Relaxed structures: Fm-3m CaF2(111) on Fm-3m BaSe(100)

5 cells of CaF2(111) on 3 of BaSe(100), with [1-21] along [001]; the film is strained by +3.3% and −0.6% in the plane and −1.2% along its normal. The learned potential PET-MAD placed the film on the substrate, for up to three pairs of terminations. DFT then relaxed up to 6 Å on each side of the interface, with the rest of the substrate held and the rest of the film rigid, and the same atoms of each slab alone.

The interface (18 Ba, 30 Ca, 60 F and 18 Se atoms), relaxed in r2SCAN+rVV10:
126
Lattice="4.6734 4.6734 0 -9.3468 4.6734 0 0 0 50.4" pbc="T T F"
Se 0.002 0.005 7.04
Se -4.672 4.679 7.04
Se 0.002 4.679 7.04
Ba -2.334 2.341 7.062
Ba 2.339 2.341 7.062
Ba -2.334 7.014 7.062
Ba 0.003 0.005 10.292
Se -2.335 2.343 10.298
Se 2.338 2.343 10.298
Ba -4.67 4.679 10.292
Ba 0.003 4.679 10.292
Se -2.335 7.017 10.298
Se 0 0 13.613
Ba -2.337 2.337 13.613
Ba 2.337 2.337 13.613
Se -4.673 4.673 13.613
Se 0 4.673 13.613
Ba -2.337 7.01 13.613
Ba 0 0 16.917
Se -2.337 2.337 16.917
Se 2.337 2.337 16.917
Ba -4.673 4.673 16.917
Ba 0 4.673 16.917
Se -2.337 7.01 16.917
Se -0.005 0.005 20.231
Ba -2.34 2.334 20.235
Se 0.001 4.669 20.184
Ba -7.004 7.003 20.239
Ba -2.334 7.016 20.234
Se -4.661 4.672 20.257
Ba -0.001 4.668 23.429
Ba -0.004 0.028 23.509
Se 2.272 2.36 23.545
Se -2.309 6.978 23.524
Se -2.346 2.291 23.593
Ba -4.617 4.68 23.565
F -0.276 0.913 26.101
F -3.547 4.277 26.084
F 0.387 4.862 26.082
F -5.962 6.686 26.532
F -2.366 7.763 26.638
Ca -2.648 1.745 26.799
Ca 1.158 2.641 26.917
Ca -1.788 5.573 26.997
Ca -4.5 8.26 27.236
Ca -5.491 4.588 27.272
F -1.159 3.283 27.607
F 2.614 4.329 27.731
F -4.71 2.38 27.76
F -7.686 5.259 27.943
F -3.866 6.093 27.992
F -2.648 1.746 29.338
F 1.028 2.749 29.306
F -1.666 5.456 29.325
F -5.492 4.513 29.503
F -4.585 8.295 29.475
Ca -1.111 3.3 30.085
Ca 2.587 4.273 30.128
Ca -0.137 7.01 30.137
Ca -7.684 5.201 30.203
Ca -3.904 6.095 30.222
F -0.487 1.157 30.916
F -3.259 3.93 30.909
F 0.451 4.868 30.923
F -6.129 6.748 30.92
F -2.356 7.641 30.924
F -1.139 3.281 32.489
F 2.599 4.216 32.489
F -7.682 5.15 32.489
F -3.943 6.085 32.489
F -0.204 7.02 32.489
Ca -0.508 1.107 33.25
Ca -3.312 3.911 33.25
Ca 0.426 4.846 33.25
Ca -6.117 6.715 33.25
Ca -2.378 7.65 33.25
F -2.682 1.736 34.011
F 1.057 2.671 34.011
F -5.486 4.54 34.011
F -1.747 5.475 34.011
F -4.551 8.279 34.011
F -0.516 1.1 35.583
F -3.32 3.904 35.583
F 0.419 4.839 35.583
F -6.124 6.708 35.583
F -2.385 7.643 35.583
Ca -2.689 1.73 36.344
Ca 1.049 2.665 36.344
Ca -5.493 4.534 36.344
Ca -1.755 5.469 36.344
Ca -4.559 8.273 36.344
F -1.124 3.294 37.106
F 2.615 4.229 37.106
F -7.667 5.163 37.106
F -3.928 6.098 37.106
F -0.189 7.033 37.106
F -2.714 1.704 38.678
F 1.025 2.639 38.678
F -5.518 4.508 38.678
F -1.779 5.443 38.678
F -4.583 8.247 38.678
Ca -1.156 3.267 39.443
Ca 2.583 4.201 39.443
Ca -7.699 5.136 39.443
Ca -3.96 6.071 39.443
Ca -0.221 7.005 39.443
F -0.525 1.087 40.206
F -3.329 3.891 40.206
F 0.41 4.826 40.206
F -6.133 6.695 40.206
F -2.394 7.63 40.206
F -1.174 3.24 41.752
F 2.564 4.175 41.752
F -7.717 5.109 41.752
F -3.978 6.044 41.752
F -0.24 6.979 41.752
Ca -0.546 1.064 42.521
Ca -3.35 3.868 42.521
Ca 0.388 4.802 42.521
Ca -6.154 6.672 42.521
Ca -2.416 7.606 42.521
F -2.731 1.682 43.31
F 1.007 2.617 43.31
F -5.535 4.486 43.31
F -1.797 5.421 43.31
F -4.601 8.225 43.31

The strained slab of Fm-3m CaF2(111) alone (30 Ca and 60 F atoms), relaxed in r2SCAN+rVV10:
90
Lattice="4.6734 4.6734 0 -9.3468 4.6734 0 0 0 30.24" pbc="T T F"
F -0.448 1.155 6.607
F -3.256 3.961 6.607
F 0.485 4.893 6.609
F -6.059 6.765 6.608
F -2.319 7.7 6.609
Ca -2.641 1.773 7.395
Ca 1.1 2.707 7.394
Ca -5.443 4.577 7.394
Ca -1.705 5.511 7.395
Ca -4.51 8.317 7.394
F -1.074 3.337 8.166
F 2.668 4.273 8.166
F -7.615 5.207 8.167
F -3.874 6.141 8.166
F -0.136 7.075 8.166
F -2.666 1.746 9.71
F 1.073 2.684 9.708
F -5.47 4.551 9.708
F -1.73 5.486 9.709
F -4.535 8.289 9.709
Ca -1.105 3.309 10.475
Ca 2.634 4.244 10.475
Ca -7.648 5.177 10.475
Ca -3.91 6.113 10.475
Ca -0.17 7.047 10.475
F -0.476 1.132 11.24
F -3.281 3.936 11.24
F 0.458 4.869 11.24
F -6.086 6.739 11.24
F -2.347 7.675 11.24
F -1.134 3.281 12.812
F 2.604 4.216 12.812
F -7.677 5.15 12.812
F -3.938 6.085 12.812
F -0.199 7.02 12.812
Ca -0.503 1.107 13.573
Ca -3.308 3.911 13.573
Ca 0.431 4.846 13.573
Ca -6.112 6.715 13.573
Ca -2.373 7.65 13.573
F -2.677 1.736 14.335
F 1.062 2.671 14.335
F -5.481 4.54 14.335
F -1.742 5.475 14.335
F -4.546 8.279 14.335
F -0.511 1.1 15.906
F -3.315 3.904 15.906
F 0.424 4.839 15.906
F -6.119 6.708 15.906
F -2.38 7.643 15.906
Ca -2.684 1.73 16.667
Ca 1.054 2.665 16.667
Ca -5.488 4.534 16.667
Ca -1.75 5.469 16.667
Ca -4.554 8.273 16.667
F -1.119 3.294 17.429
F 2.62 4.229 17.429
F -7.662 5.163 17.429
F -3.923 6.098 17.429
F -0.184 7.033 17.429
F -2.709 1.704 19.001
F 1.03 2.638 19.001
F -5.513 4.508 19.001
F -1.774 5.442 19.001
F -4.578 8.246 19.001
Ca -1.151 3.267 19.767
Ca 2.588 4.201 19.767
Ca -7.694 5.136 19.767
Ca -3.955 6.071 19.767
Ca -0.216 7.005 19.767
F -0.52 1.087 20.529
F -3.324 3.891 20.529
F 0.415 4.826 20.529
F -6.128 6.695 20.529
F -2.389 7.63 20.529
F -1.169 3.24 22.076
F 2.569 4.175 22.076
F -7.712 5.109 22.076
F -3.973 6.044 22.076
F -0.235 6.979 22.076
Ca -0.541 1.063 22.845
Ca -3.345 3.867 22.845
Ca 0.393 4.802 22.845
Ca -6.149 6.671 22.845
Ca -2.411 7.606 22.845
F -2.726 1.682 23.633
F 1.012 2.617 23.633
F -5.53 4.486 23.633
F -1.792 5.42 23.633
F -4.596 8.225 23.633
